Relaxed structures from a DFT study of these cases:
- a regular Si-Si bond with added H near the interface of SiO2 on Si(001) (model 2)
- a regular Si-Si bond near the interface of SiO2 on Si(001) (model 2)

They can include metastable forms and reference structures, such as a clean host or a free molecule. Learned potentials proposed many of the starting structures, and made any amorphous part.

A periodic cell (H7O84Si167, net moment 1 μB), relaxed in r2SCAN:
258
Lattice="12.1738 0 0 0 12.1738 0 0.0833 -0.0539 29.9199" pbc="T T T"
H 12.153 8.184 0.059
Si 9.094 6.955 0.2
Si 7.043 10.751 0.532
Si 4.127 5.25 0.666
O 7.879 7.942 0.651
Si 0.946 0.407 0.818
O 8.628 5.582 0.919
H 3.546 1.232 1.102
Si 10.098 3.004 1.078
O 3.879 6.802 1.05
Si 11.189 7.756 1.089
O 2.053 11.418 1.141
Si 4.927 1.772 1.205
Si 0.055 4.094 1.215
Si 10.923 11.643 1.26
Si 7.338 8.845 1.93
O 3.005 9.101 1.885
Si 6.173 0.073 2.19
Si 8.77 4.58 2.208
Si 1.155 2.332 2.301
Si 4.754 3.761 2.369
Si 3.563 7.652 2.409
Si 9.943 1.154 2.482
Si 12.076 6.065 2.459
Si 11.013 9.653 2.466
Si 2.533 10.566 2.453
Si 6.783 4.255 3.497
Si 5.615 8 3.49
Si 7.948 0.663 3.63
Si 9.049 9.184 3.62
Si 4.382 11.519 3.584
Si 2.975 3.003 3.685
Si 1.817 6.674 3.699
Si 10.294 5.451 3.815
Si 0.655 10.216 3.833
Si 11.667 1.812 3.88
Si 6.191 6.109 4.846
Si 3.692 1.159 4.979
Si 7.322 2.475 4.985
Si 9.66 7.342 5.043
Si 4.978 9.743 4.973
Si 8.51 10.993 5.014
Si 2.406 4.842 5.053
Si 0.063 12.101 5.132
Si 10.987 3.655 5.164
Si 1.242 8.416 5.173
Si 4.374 5.434 6.229
Si 3.144 9.146 6.338
Si 1.906 0.555 6.425
Si 5.499 1.824 6.352
Si 9.118 3.029 6.429
Si 7.873 6.696 6.401
Si 11.516 7.885 6.441
Si 6.722 10.361 6.402
Si 10.349 11.537 6.406
Si 0.632 4.268 6.499
Si 4.04 7.362 7.486
Si 6.106 0.006 7.742
Si 4.873 3.648 7.719
Si 9.738 1.186 7.768
Si 1.241 2.385 7.779
Si 8.462 4.852 7.767
Si 12.05 6.052 7.828
Si 7.331 8.538 7.763
Si 10.96 9.729 7.787
Si 2.501 10.91 7.785
H 2.721 6.969 8.372
Si 7.922 0.576 9.122
Si 11.576 1.768 9.132
Si 3.052 3.033 9.118
Si 6.663 4.231 9.133
Si 5.546 7.933 9.146
Si 9.141 9.123 9.134
Si 0.631 10.329 9.123
Si 4.301 11.572 9.129
Si 10.256 5.431 9.173
Si 1.491 6.615 9.392
Si 3.657 1.199 10.503
Si 7.277 2.377 10.479
Si 10.926 3.582 10.482
Si 2.408 4.813 10.529
Si 6.084 6.081 10.486
Si 9.71 7.307 10.505
Si 4.86 9.749 10.498
Si 8.522 10.935 10.503
Si 12.185 12.123 10.525
Si 1.155 8.569 10.593
Si 9.101 2.946 11.834
Si 0.565 4.211 11.842
Si 4.257 5.477 11.833
Si 1.848 0.554 11.889
Si 5.471 1.783 11.881
Si 7.892 6.721 11.866
Si 11.491 7.94 11.914
Si 3.036 9.174 11.885
Si 6.686 10.356 11.854
Si 10.351 11.492 11.891
Si 8.486 4.816 13.107
Si 9.694 1.12 13.232
Si 1.223 2.406 13.182
Si 4.886 3.647 13.19
Si 12.101 6.058 13.159
Si 3.668 7.323 13.162
Si 7.332 8.589 13.238
Si 6.018 12.114 13.277
Si 10.936 9.721 13.373
Si 2.414 10.932 13.367
Si 1.781 6.725 14.401
Si 11.574 1.766 14.487
Si 3.066 3.024 14.52
Si 6.724 4.259 14.542
Si 10.249 5.415 14.492
Si 5.5 7.947 14.529
Si 7.85 0.505 14.618
Si 9.1 9.16 14.744
Si 0.578 10.333 14.79
Si 4.251 11.489 14.766
Si 2.524 4.967 15.711
Si 10.952 3.585 15.799
Si 6.332 6.189 15.836
Si 7.383 2.437 15.866
Si 9.379 7.1 15.899
Si 3.653 1.269 15.981
Si 1.14 8.335 15.995
Si 12.125 0.12 16.052
Si 4.841 9.557 16.132
Si 8.456 10.976 16.189
O 7.845 6.638 16.463
Si 0.591 4.469 16.971
Si 4.203 6.018 17.05
Si 5.553 1.977 17.215
Si 9.333 2.589 17.205
Si 11.468 7.275 17.153
Si 10.075 0.26 17.281
Si 3.195 8.212 17.306
Si 1.779 0.892 17.361
O 12.106 5.839 17.624
Si 6.724 9.943 17.568
O 5.293 3.315 18.106
O 6.036 0.838 18.261
H 2.148 11.938 18.253
Si 1.44 2.978 18.526
O 11.32 8.075 18.554
O 9.119 3.362 18.663
Si 4.245 4.386 18.721
O 2.998 8.53 18.911
Si 6.008 11.6 19.035
O 2.866 3.591 19.058
O 9.873 10.15 19.209
O 8.818 7.827 19.443
Si 7.264 8.374 19.368
Si 10.461 11.642 19.438
O 6.237 7.104 19.506
Si 10.223 8.63 19.578
O 4.508 11.389 19.624
O 0.451 2.883 19.808
O 12.034 11.659 19.885
O 4.851 4.924 20.122
Si 8.886 3.201 20.262
O 7.043 11.687 20.286
O 7.872 1.974 20.522
Si 2.935 8.334 20.52
H 7.042 9.184 20.588
O 9.624 0.059 20.698
Si 5.363 6.353 20.669
O 2.307 0.029 20.81
O 10.294 2.877 20.984
O 8.232 4.501 20.981
O 4.06 7.264 21.014
O 1.433 7.924 20.956
O 10.954 8.646 21.01
Si 3.642 11.283 20.98
Si 8.092 0.464 21.055
Si 11.878 2.724 21.222
O 3.249 9.743 21.231
Si 0.735 12.083 21.195
Si 12.191 7.895 21.739
O 0.137 1.28 21.804
O 11.729 6.35 21.798
O 6.3 5.995 21.95
O 4.546 11.75 22.226
O 0.132 3.826 22.304
Si 7.338 4.793 22.316
O 0.666 10.941 22.31
H 7.896 0.353 22.502
O 6.592 3.417 22.767
Si 12.025 5.269 22.949
O 0.111 8.6 23.206
O 8.258 5.235 23.581
Si 12.228 10.18 23.579
O 1.17 5.773 23.712
Si 4.595 0.019 23.773
O 4.962 1.585 23.774
O 10.72 10.735 23.795
O 10.83 5.294 24.018
Si 6.12 2.642 24.111
O 3.14 11.913 24.426
Si 9.435 4.789 24.608
O 5.713 11.399 24.613
O 9.549 3.173 24.712
O 7.336 1.843 24.84
O 8.212 10.645 24.764
O 6.329 8.882 24.945
O 0.972 10.471 24.89
O 3.254 5.217 25.019
O 5.626 6.356 24.963
Si 9.733 11.093 25.026
O 5.509 3.747 25.108
O 9.678 0.536 25.225
Si 1.669 5.399 25.187
Si 6.731 10.396 25.339
Si 8.846 1.912 25.436
Si 4.76 5.103 25.511
Si 2.395 10.968 25.497
O 0.993 3.973 25.607
Si 6.067 7.608 25.884
O 3.333 9.704 25.878
O 9.218 5.457 26.07
O 1.294 6.62 26.189
O 10.307 10.177 26.228
O 2.935 2.439 26.553
O 7.405 7.259 26.719
O 0.472 1.55 26.812
Si 1.401 2.903 26.762
O 4.88 7.913 26.939
O 2.163 11.74 26.895
O 8.795 2.234 27.017
O 6.678 10.543 26.971
O 4.742 5.172 27.128
H 3.648 2.659 27.162
Si 8.3 6.033 27.27
Si 3.748 8.999 27.286
O 12.032 8.501 27.491
Si 1.107 7.43 27.583
Si 11.138 9.871 27.569
Si 0.914 0.227 27.672
O 7.323 4.826 27.759
O 12.012 11.209 27.849
O 2.441 8.296 27.926
O 5.457 2.925 28.067
O 1.171 3.685 28.142
Si 5.791 4.517 28.154
O 5.523 0.301 28.259
O 4.428 10.063 28.317
Si 5.845 10.873 28.351
O 9.296 0.146 28.488
Si 8.899 1.717 28.528
O 9.181 6.596 28.512
O 0.937 6.274 28.725
O 10.019 9.78 28.764
Si 5.885 1.683 29.032
O 1.281 0.743 29.168
O 7.48 1.827 29.29
Si 1.336 4.785 29.292
O 9.912 2.634 29.39
O 5.518 5.123 29.618
Si 9.406 11.091 29.581
O 2.907 4.722 29.743

A periodic cell (H7O84Si167, net moment 1 μB), relaxed in r2SCAN:
258
Lattice="12.1738 0 0 0 12.1738 0 0.0833 -0.0539 29.9199" pbc="T T T"
H 12.122 8.187 0.056
Si 9.065 6.963 0.206
Si 7.02 10.763 0.53
O 7.847 7.953 0.644
Si 4.103 5.259 0.665
Si 0.929 0.42 0.813
O 8.594 5.595 0.935
O 3.853 6.811 1.05
H 3.525 1.246 1.112
Si 10.056 3.019 1.09
Si 11.16 7.767 1.09
O 2.04 11.433 1.133
Si 4.909 1.78 1.209
Si 0.019 4.107 1.219
Si 10.903 11.657 1.254
Si 7.303 8.856 1.923
O 2.985 9.114 1.88
Si 6.149 0.078 2.199
Si 8.729 4.6 2.23
Si 1.129 2.344 2.297
Si 4.732 3.773 2.369
Si 3.535 7.662 2.408
Si 2.511 10.579 2.447
Si 9.918 1.162 2.485
Si 12.047 6.078 2.463
Si 10.985 9.668 2.46
Si 6.734 4.281 3.535
Si 5.585 8.008 3.496
Si 7.925 0.673 3.635
Si 9.011 9.206 3.598
Si 4.357 11.522 3.594
Si 2.953 3.015 3.678
Si 1.79 6.688 3.698
Si 10.266 5.466 3.82
Si 0.632 10.235 3.82
Si 11.645 1.821 3.878
Si 6.12 6.133 4.896
Si 3.676 1.175 4.974
Si 7.305 2.487 4.992
Si 2.385 4.849 5.046
Si 9.606 7.37 5.013
Si 4.948 9.744 4.984
Si 8.486 11.001 5.013
Si 0.047 12.114 5.132
Si 10.969 3.665 5.162
Si 1.216 8.442 5.16
Si 4.281 5.476 6.309
Si 1.895 0.573 6.421
Si 5.485 1.83 6.355
Si 9.11 3.039 6.429
Si 7.848 6.707 6.402
Si 11.465 7.915 6.39
Si 3.111 9.133 6.362
Si 6.702 10.36 6.402
Si 10.329 11.547 6.402
Si 0.62 4.279 6.489
Si 6.096 0.007 7.743
Si 4.883 3.658 7.725
Si 3.703 7.322 7.689
Si 9.733 1.198 7.765
Si 1.245 2.405 7.779
Si 8.499 4.877 7.768
Si 12.077 6.118 7.757
Si 7.269 8.527 7.77
Si 10.928 9.734 7.778
Si 2.482 10.925 7.775
Si 1.704 7.074 8.859
Si 7.921 0.575 9.118
Si 11.575 1.791 9.122
Si 3.1 2.938 9.118
Si 6.694 4.233 9.132
Si 5.461 7.894 9.143
Si 9.101 9.12 9.126
Si 0.604 10.373 9.112
Si 4.305 11.529 9.126
Si 10.315 5.47 9.165
H 2.152 5.77 9.761
Si 12.183 -0.016 10.519
Si 3.688 1.138 10.512
Si 7.294 2.374 10.478
Si 10.942 3.603 10.466
Si 6.101 6.074 10.481
Si 9.719 7.319 10.497
Si 1.195 8.609 10.528
Si 4.88 9.726 10.502
Si 8.526 10.938 10.499
Si 2.554 4.539 10.706
Si 9.124 2.946 11.826
Si 1.86 0.54 11.889
Si 5.496 1.767 11.886
Si 0.571 4.186 11.86
Si 4.337 5.44 11.895
Si 7.91 6.713 11.862
Si 11.54 7.924 11.864
Si 3.051 9.165 11.877
Si 6.702 10.347 11.855
Si 10.364 11.493 11.88
Si 8.508 4.808 13.106
Si 12.131 6.058 13.145
Si 9.714 1.117 13.227
Si 1.247 2.388 13.19
Si 4.94 3.614 13.233
Si 3.686 7.313 13.158
Si 7.354 8.58 13.234
Si 10.98 9.707 13.335
Si 6.041 12.103 13.281
Si 2.431 10.919 13.364
Si 1.807 6.712 14.399
Si 11.596 1.747 14.491
Si 3.09 3.01 14.529
Si 10.278 5.406 14.48
Si 5.521 7.937 14.526
Si 7.876 0.496 14.617
Si 6.773 4.237 14.569
Si 9.14 9.144 14.719
Si 0.6 10.318 14.784
Si 4.27 11.479 14.764
Si 2.547 4.956 15.713
Si 10.977 3.574 15.794
Si 6.359 6.181 15.835
Si 7.418 2.415 15.884
Si 9.409 7.092 15.888
Si 3.672 1.255 15.988
Si 1.162 8.323 15.99
Si 12.149 0.102 16.055
Si 4.863 9.547 16.131
Si 8.493 10.962 16.176
O 7.873 6.641 16.454
Si 0.613 4.459 16.969
Si 4.226 6.01 17.05
Si 11.49 7.265 17.149
Si 5.574 1.964 17.219
Si 9.366 2.575 17.213
Si 10.103 0.246 17.282
Si 3.214 8.203 17.307
Si 1.798 0.878 17.368
O 12.125 5.829 17.621
Si 6.751 9.935 17.56
O 5.314 3.307 18.101
O 6.043 0.828 18.274
H 2.167 11.923 18.26
Si 1.457 2.97 18.528
O 11.337 8.068 18.547
O 9.149 3.352 18.669
Si 4.264 4.376 18.717
O 3.002 8.518 18.911
Si 6.029 11.585 19.038
O 2.886 3.579 19.055
O 9.887 10.14 19.205
O 8.835 7.813 19.436
Si 7.282 8.364 19.362
Si 10.479 11.63 19.439
O 6.25 7.097 19.499
Si 10.239 8.62 19.572
O 4.53 11.358 19.628
O 0.467 2.89 19.811
O 12.052 11.65 19.885
O 4.87 4.913 20.118
Si 8.906 3.191 20.266
O 7.063 11.674 20.288
O 7.891 1.963 20.52
Si 2.943 8.32 20.52
H 7.063 9.174 20.582
O 9.643 0.048 20.698
Si 5.377 6.346 20.663
O 2.325 0.013 20.808
O 10.31 2.865 20.993
O 8.247 4.489 20.984
O 4.071 7.251 21.008
O 1.444 7.907 20.963
O 10.968 8.64 21.003
Si 3.657 11.264 20.981
Si 8.111 0.453 21.055
Si 11.895 2.721 21.226
O 3.257 9.727 21.235
Si 0.753 12.075 21.195
Si 12.197 7.887 21.741
O 0.164 1.277 21.8
O 11.725 6.345 21.8
O 6.315 5.992 21.943
O 4.557 11.736 22.229
O 0.14 3.824 22.312
Si 7.346 4.785 22.313
O 0.671 10.937 22.313
H 7.916 0.345 22.503
O 6.593 3.413 22.76
Si 12.022 5.266 22.953
O 0.11 8.598 23.206
O 8.256 5.229 23.584
Si 12.225 10.178 23.579
O 1.163 5.782 23.715
Si 4.593 0.018 23.773
O 4.957 1.585 23.767
O 10.716 10.735 23.793
O 10.827 5.29 24.023
Si 6.116 2.642 24.105
O 3.134 11.913 24.42
Si 9.432 4.785 24.614
O 5.707 11.405 24.623
O 9.548 3.17 24.717
O 7.331 1.843 24.837
O 8.206 10.646 24.764
O 0.964 10.472 24.891
O 3.247 5.217 25.013
O 5.616 6.361 24.959
O 6.323 8.886 24.951
Si 9.728 11.093 25.024
O 5.504 3.75 25.099
O 9.672 0.536 25.228
Si 1.663 5.405 25.189
Si 6.727 10.4 25.345
Si 8.839 1.912 25.438
Si 4.753 5.105 25.503
Si 2.388 10.972 25.496
O 0.984 3.98 25.608
Si 6.057 7.609 25.885
O 3.324 9.709 25.879
O 9.209 5.452 26.076
O 1.291 6.625 26.194
O 10.301 10.177 26.225
O 2.919 2.451 26.568
O 7.394 7.255 26.72
O 0.457 1.557 26.809
Si 1.383 2.912 26.768
O 4.869 7.915 26.939
O 2.152 11.75 26.89
O 8.78 2.239 27.017
O 6.673 10.55 26.976
O 4.731 5.176 27.12
H 3.633 2.668 27.177
Si 8.286 6.029 27.274
Si 3.738 9.002 27.287
O 12.022 8.507 27.492
Si 1.097 7.436 27.585
Si 11.128 9.876 27.57
Si 0.903 0.234 27.669
O 7.307 4.824 27.763
O 12.002 11.215 27.848
O 2.431 8.302 27.928
O 5.433 2.931 28.071
O 1.139 3.695 28.145
Si 5.772 4.522 28.154
O 5.498 0.308 28.253
O 4.418 10.066 28.316
Si 5.831 10.883 28.351
O 9.279 0.154 28.486
Si 8.877 1.724 28.53
O 9.162 6.593 28.52
O 0.922 6.284 28.729
O 10.005 9.789 28.762
Si 5.86 1.687 29.032
O 1.267 0.754 29.163
O 7.455 1.827 29.287
Si 1.309 4.792 29.297
O 9.878 2.647 29.399
O 5.492 5.136 29.614
Si 9.389 11.099 29.578
O 2.882 4.724 29.747

A periodic cell (H7O84Si167, charge +1), relaxed in HSE06:
258
Lattice="12.1738 0 0 0 12.1738 0 0.0833 -0.0539 29.9199" pbc="T T T"
H 12.119 8.156 0.078
Si 9.057 6.934 0.221
Si 7.03 10.731 0.54
Si 4.112 5.237 0.67
O 7.843 7.905 0.702
Si 0.929 0.381 0.825
O 8.618 5.556 0.943
Si 10.075 2.986 1.095
O 3.891 6.781 1.09
Si 11.152 7.74 1.105
H 3.531 1.199 1.163
Si 4.918 1.73 1.23
Si 0.026 4.089 1.23
O 2.046 11.413 1.172
Si 10.912 11.62 1.28
O 2.985 9.083 1.909
Si 7.319 8.839 1.954
Si 6.161 0.031 2.221
Si 8.762 4.567 2.232
Si 1.122 2.311 2.288
Si 4.746 3.735 2.363
Si 3.545 7.638 2.427
Si 9.932 1.135 2.495
Si 12.043 6.057 2.48
Si 10.994 9.635 2.484
Si 2.516 10.547 2.471
Si 6.764 4.223 3.509
Si 5.587 7.999 3.517
Si 7.939 0.642 3.642
Si 2.959 2.956 3.649
Si 9.031 9.179 3.635
Si 4.364 11.476 3.62
Si 1.793 6.671 3.708
Si 10.272 5.446 3.84
Si 0.637 10.208 3.842
Si 11.654 1.803 3.885
Si 6.199 6.101 4.839
Si 3.681 1.14 4.979
Si 7.322 2.455 4.997
Si 2.343 4.782 4.999
Si 4.954 9.707 5.035
Si 8.499 10.984 5.029
Si 9.631 7.341 5.055
Si 0.047 12.095 5.138
Si 10.975 3.644 5.169
Si 1.208 8.412 5.184
Si 4.391 5.171 6.08
Si 5.503 1.781 6.346
Si 1.886 0.577 6.421
Si 9.117 3.02 6.436
Si 7.857 6.684 6.424
Si 11.485 7.889 6.447
Si 3.072 9.167 6.393
Si 6.715 10.352 6.418
Si 10.336 11.535 6.416
Si 0.614 4.264 6.506
H 4.033 6.404 7.026
Si 4.907 3.582 7.745
Si 6.105 -0.01 7.758
Si 9.74 1.185 7.774
Si 1.242 2.396 7.784
Si 8.509 4.858 7.773
Si 12.128 6.092 7.82
Si 7.284 8.525 7.773
Si 10.931 9.729 7.796
Si 2.463 10.96 7.803
Si 3.57 7.586 8.008
Si 7.924 0.582 9.124
Si 11.58 1.775 9.131
Si 3.055 3.034 9.126
Si 6.699 4.249 9.135
Si 9.106 9.116 9.14
Si 0.607 10.34 9.133
Si 4.291 11.583 9.136
Si 10.316 5.456 9.17
Si 1.757 6.717 9.204
Si 5.517 7.963 9.217
Si 3.667 1.21 10.511
Si 7.288 2.386 10.478
Si 10.943 3.595 10.474
Si 2.449 4.868 10.481
Si 6.096 6.087 10.5
Si 9.723 7.315 10.502
Si 4.871 9.8 10.544
Si 8.526 10.946 10.503
Si 12.19 12.139 10.529
Si 1.196 8.567 10.559
Si 9.117 2.958 11.822
Si 0.597 4.247 11.798
Si 4.271 5.485 11.839
Si 1.857 0.566 11.886
Si 5.486 1.795 11.88
Si 7.911 6.729 11.866
Si 11.521 7.944 11.887
Si 3.039 9.195 11.894
Si 6.707 10.389 11.875
Si 10.36 11.503 11.884
Si 1.247 2.441 13.146
Si 8.5 4.82 13.097
Si 12.121 6.068 13.138
Si 9.707 1.135 13.219
Si 4.905 3.657 13.187
Si 3.687 7.34 13.155
Si 7.35 8.604 13.229
Si 10.97 9.731 13.346
Si 6.033 12.14 13.287
Si 2.427 10.953 13.368
Si 1.798 6.74 14.382
Si 11.596 1.791 14.451
Si 3.08 3.038 14.5
Si 6.744 4.264 14.533
Si 10.271 5.418 14.467
Si 5.517 7.965 14.517
Si 7.874 0.52 14.612
Si 9.127 9.17 14.716
Si 0.597 10.349 14.78
Si 4.265 11.503 14.764
Si 2.545 4.984 15.684
Si 10.97 3.593 15.778
Si 6.356 6.204 15.81
Si 7.401 2.443 15.859
Si 9.401 7.11 15.863
Si 12.148 0.149 16.02
Si 3.661 1.288 15.963
Si 1.158 8.346 15.976
Si 4.86 9.57 16.123
Si 8.482 10.985 16.168
O 7.87 6.651 16.42
Si 0.613 4.481 16.94
Si 4.228 6.034 17.015
Si 11.482 7.283 17.121
Si 10.101 0.273 17.247
Si 5.56 1.991 17.196
Si 9.351 2.598 17.188
Si 1.79 0.923 17.345
Si 3.211 8.216 17.286
O 12.115 5.848 17.573
Si 6.743 9.964 17.553
O 5.315 3.344 18.058
O 6.006 0.849 18.248
H 2.16 11.968 18.232
Si 1.462 3.011 18.509
O 11.326 8.068 18.52
O 9.133 3.363 18.643
Si 4.273 4.408 18.689
O 2.999 8.498 18.89
O 2.896 3.616 19.014
Si 6.013 11.616 19.025
O 9.93 10.159 19.162
O 8.833 7.857 19.424
Si 7.283 8.401 19.362
Si 10.495 11.653 19.405
O 6.254 7.137 19.504
Si 10.247 8.638 19.552
O 4.528 11.375 19.628
O 0.488 2.943 19.796
O 12.063 11.697 19.856
O 4.88 4.945 20.083
Si 8.911 3.206 20.245
O 7.061 11.705 20.258
O 7.903 1.979 20.51
Si 2.94 8.315 20.502
H 7.067 9.224 20.572
O 9.643 0.059 20.652
Si 5.386 6.365 20.655
O 2.328 0.02 20.803
O 10.326 2.884 20.944
O 1.445 7.896 20.943
Si 8.12 0.467 21.029
O 8.256 4.495 20.979
O 4.076 7.262 21
O 10.98 8.646 20.977
Si 3.651 11.265 20.976
Si 11.906 2.756 21.201
O 3.24 9.729 21.2
Si 0.753 12.106 21.177
Si 12.203 7.899 21.727
O 0.179 1.316 21.77
O 11.722 6.365 21.82
O 6.322 5.991 21.929
O 4.545 11.704 22.236
O 0.127 3.848 22.302
Si 7.35 4.785 22.304
O 0.639 10.979 22.298
H 7.937 0.338 22.475
O 6.589 3.417 22.748
Si 12.013 5.279 22.963
O 0.125 8.626 23.178
O 8.256 5.211 23.583
Si 12.226 10.199 23.564
O 4.982 1.562 23.743
O 1.153 5.772 23.738
Si 4.606 0 23.772
O 10.716 10.73 23.808
O 10.817 5.291 24.03
Si 6.117 2.639 24.087
O 3.159 11.914 24.443
Si 9.427 4.786 24.623
O 5.722 11.385 24.618
O 7.336 1.861 24.83
O 9.554 3.175 24.759
O 8.212 10.621 24.785
O 0.977 10.486 24.866
O 3.232 5.21 25.041
O 5.605 6.344 24.963
O 6.324 8.867 24.963
Si 9.728 11.086 25.034
O 5.477 3.732 25.077
O 9.658 0.529 25.229
Si 1.649 5.392 25.208
Si 6.729 10.379 25.349
Si 8.835 1.908 25.447
Si 4.744 5.087 25.502
Si 2.389 10.974 25.496
O 0.976 3.969 25.637
Si 6.041 7.59 25.889
O 3.309 9.706 25.897
O 9.195 5.464 26.079
O 1.272 6.607 26.214
O 10.306 10.183 26.243
O 2.898 2.416 26.591
O 7.364 7.234 26.744
Si 1.373 2.898 26.789
O 0.44 1.551 26.851
O 4.845 7.896 26.931
O 2.135 11.746 26.889
O 8.765 2.199 27.034
O 6.663 10.532 26.982
O 4.745 5.139 27.119
H 3.622 2.657 27.173
Si 8.273 6.019 27.283
Si 3.726 8.986 27.29
O 12.018 8.497 27.513
Si 1.089 7.425 27.596
Si 11.128 9.867 27.582
Si 0.897 0.219 27.683
O 7.313 4.802 27.778
O 2.423 8.286 27.937
O 12.002 11.199 27.876
O 5.438 2.903 28.099
O 1.151 3.686 28.169
Si 5.78 4.493 28.156
O 5.498 0.274 28.286
O 4.421 10.03 28.331
Si 5.828 10.85 28.355
O 9.291 0.138 28.528
Si 8.874 1.701 28.546
O 9.139 6.586 28.537
O 0.916 6.278 28.748
O 10.01 9.773 28.779
Si 5.865 1.654 29.047
O 1.272 0.716 29.184
O 7.456 1.79 29.311
Si 1.308 4.79 29.307
O 9.871 2.63 29.415
O 5.487 5.108 29.614
Si 9.398 11.075 29.599
O 2.869 4.728 29.788
